Relaxed structures from a DFT study of these cases:
- W (Im-3m)
- pseudomorphic W on V(110)

They can include metastable forms and reference structures, such as a clean host or a free molecule. Learned potentials proposed many of the starting structures, and made any amorphous part.

Whole layers (V8W, net moment 1.2 μB), relaxed in r2SCAN+rVV10 with the first 2 atoms held:
9
Lattice="2.5766 0 0 1.7177 2.4292 0 0 0 36.7" pbc="T T F"
V 0 0 2
V 0.859 1.215 4.104
V 1.717 2.428 6.197
V 0.857 1.212 8.298
V 1.715 2.424 10.409
V 0.854 1.205 12.517
V 1.712 2.417 14.609
V 0.852 1.201 16.698
W 1.711 2.415 18.883

Whole layers (V8W), relaxed in PBEsol with the first 2 atoms held:
9
Lattice="2.5623 0 0 1.7082 2.4158 0 0 0 36.4963" pbc="T T F"
V 0 0 1.989
V 0.854 1.208 4.081
V 1.71 2.414 6.151
V 0.857 1.205 8.242
V 1.712 2.411 10.338
V 0.858 1.203 12.438
V 1.712 2.41 14.514
V 0.858 1.202 16.598
W 1.712 2.41 18.778

Whole layers (V8W), relaxed in rev-vdW-DF2 with the first 2 atoms held:
9
Lattice="2.5773 0 0 1.7182 2.4299 0 0 0 36.7099" pbc="T T F"
V 0 0 2.001
V 0.859 1.215 4.105
V 2.577 0 6.188
V 3.436 1.215 8.29
V 2.576 0 10.398
V 3.435 1.214 12.511
V 4.294 2.429 14.599
V 0.859 1.214 16.696
W 1.718 2.428 18.888

Whole layers (V8W), relaxed in RPBE with the first 2 atoms held:
9
Lattice="2.6165 0 0 1.7443 2.4669 0 0 0 37.2685" pbc="T T F"
V 0 0 2.031
V 0.872 1.233 4.167
V 1.746 2.465 6.28
V 0.876 1.229 8.416
V 1.75 2.46 10.556
V 0.88 1.225 12.699
V 1.753 2.457 14.824
V 0.882 1.223 16.948
W 1.754 2.456 19.149

Whole layers (V8W2), relaxed in PBEsol with the first 2 atoms held:
10
Lattice="2.5623 0 0 1.7082 2.4158 0 0 0 36.4963" pbc="T T F"
V 0 0 1.989
V 0.854 1.208 4.081
V 1.708 2.415 6.151
V 0.854 1.206 8.244
V 1.709 2.413 10.333
V 0.855 1.205 12.438
V 1.709 2.413 14.521
V 0.855 1.204 16.597
W 1.709 2.413 18.843
W 0.855 1.205 21.153

Whole layers (V8W2), relaxed in rev-vdW-DF2 with the first 2 atoms held:
10
Lattice="2.5773 0 0 1.7182 2.4299 0 0 0 36.7099" pbc="T T F"
V 0 0 2
V 0.859 1.215 4.105
V 2.577 0.005 6.187
V 3.437 1.226 8.291
V 2.578 0.017 10.392
V 3.438 1.237 12.509
V 2.579 0.025 14.604
V 3.438 1.241 16.692
W 2.578 0.026 18.95
W 3.437 1.241 21.274

Whole layers (V8W2), relaxed in RPBE with the first 2 atoms held:
10
Lattice="2.6165 0 0 1.7443 2.4669 0 0 0 37.2685" pbc="T T F"
V 0 0 2.031
V 0.872 1.233 4.167
V 2.615 0.006 6.279
V 3.488 1.247 8.416
V 2.616 0.021 10.549
V 3.489 1.26 12.697
V 2.617 0.031 14.824
V 3.49 1.265 16.94
W 2.618 0.032 19.217
W 3.491 1.265 21.537

Whole layers (V8W2, net moment 0.9 μB), relaxed in r2SCAN+rVV10 with the first 2 atoms held:
10
Lattice="2.5766 0 0 1.7177 2.4292 0 0 0 36.7" pbc="T T F"
V 0 0 2
V 0.859 1.215 4.104
V 2.576 0.001 6.196
V 3.435 1.217 8.299
V 2.576 0.005 10.401
V 3.434 1.222 12.519
V 2.575 0.008 14.61
V 3.434 1.223 16.695
W 2.574 0.007 18.946
W 3.432 1.22 21.252

Whole layers (V8W3), relaxed in PBEsol with the first 2 atoms held:
11
Lattice="2.5623 0 0 1.7082 2.4158 0 0 0 36.4963" pbc="T T F"
V 0 0 1.989
V 0.854 1.208 4.081
V 1.707 2.415 6.152
V 3.414 1.205 8.243
V 4.266 2.411 10.335
V 3.409 1.202 12.436
V 4.261 2.409 14.52
V 3.405 1.2 16.605
W 4.259 2.408 18.828
W 3.404 1.2 21.191
W 4.258 2.408 23.502

Whole layers (V8W3), relaxed in rev-vdW-DF2 with the first 2 atoms held:
11
Lattice="2.5773 0 0 1.7182 2.4299 0 0 0 36.7099" pbc="T T F"
V 0 0 2
V 0.859 1.215 4.105
V 2.577 0 6.189
V 3.435 1.214 8.291
V 4.292 2.427 10.395
V 3.432 1.21 12.508
V 4.29 2.424 14.605
V 3.431 1.208 16.702
W 4.289 2.423 18.937
W 3.43 1.208 21.314
W 4.289 2.423 23.638

Whole layers (V8W3), relaxed in RPBE with the first 2 atoms held:
11
Lattice="2.6165 0 0 1.7443 2.4669 0 0 0 37.2685" pbc="T T F"
V 0 0 2.031
V 0.872 1.233 4.167
V 1.746 2.466 6.281
V 0.877 1.233 8.418
V 1.752 2.466 10.555
V 0.882 1.232 12.699
V 1.756 2.465 14.829
V 0.885 1.231 16.955
W 1.757 2.464 19.206
W 0.885 1.23 21.586
W 1.757 2.463 23.906

Whole layers (V8W3, net moment 1.1 μB), relaxed in r2SCAN+rVV10 with the first 2 atoms held:
11
Lattice="2.5766 0 0 1.7177 2.4292 0 0 0 36.7" pbc="T T F"
V 0 0 2
V 0.859 1.215 4.104
V 1.718 2.428 6.198
V 0.859 1.212 8.299
V 1.718 2.424 10.405
V 0.859 1.206 12.516
V 1.717 2.419 14.611
V 0.858 1.203 16.703
W 1.717 2.418 18.932
W 0.857 1.203 21.291
W 1.716 2.417 23.595

Whole layers (V8W, net moment 1.2 μB), relaxed in r2SCAN+rVV10 with the first 2 atoms held:
9
Lattice="2.5766 0 0 1.7177 2.4292 0 0 0 36.7" pbc="T T F"
V 0 0 2
V 0.859 1.215 4.104
V 0 0 6.196
V 3.435 1.214 8.299
V 4.293 2.428 10.412
V 3.433 1.213 12.515
V 4.291 2.427 14.591
W 3.432 1.211 16.828
V 4.291 2.426 19.015

Whole layers (V8W), relaxed in PBEsol with the first 2 atoms held:
9
Lattice="2.5623 0 0 1.7082 2.4158 0 0 0 36.4963" pbc="T T F"
V 0 0 1.989
V 0.854 1.208 4.081
V 1.709 2.415 6.151
V 0.855 1.206 8.244
V 1.709 2.413 10.344
V 0.856 1.204 12.432
V 1.71 2.411 14.503
W 0.856 1.203 16.735
V 1.711 2.411 18.916

Whole layers (V8W), relaxed in rev-vdW-DF2 with the first 2 atoms held:
9
Lattice="2.5773 0 0 1.7182 2.4299 0 0 0 36.7099" pbc="T T F"
V 0 0 2.001
V 0.859 1.215 4.105
V 2.577 0 6.188
V 3.435 1.214 8.291
V 4.292 2.428 10.404
V 3.433 1.212 12.504
V 4.291 2.427 14.587
W 3.431 1.212 16.833
V 4.29 2.427 19.029

Whole layers (V8W), relaxed in RPBE with the first 2 atoms held:
9
Lattice="2.6165 0 0 1.7443 2.4669 0 0 0 37.2685" pbc="T T F"
V 0 0 2.031
V 0.872 1.233 4.167
V 0 0 6.279
V 0.872 1.233 8.418
V 0 0 10.561
V 0.872 1.233 12.697
V 1.745 2.466 14.809
W 0.873 1.232 17.07
V 1.746 2.465 19.274
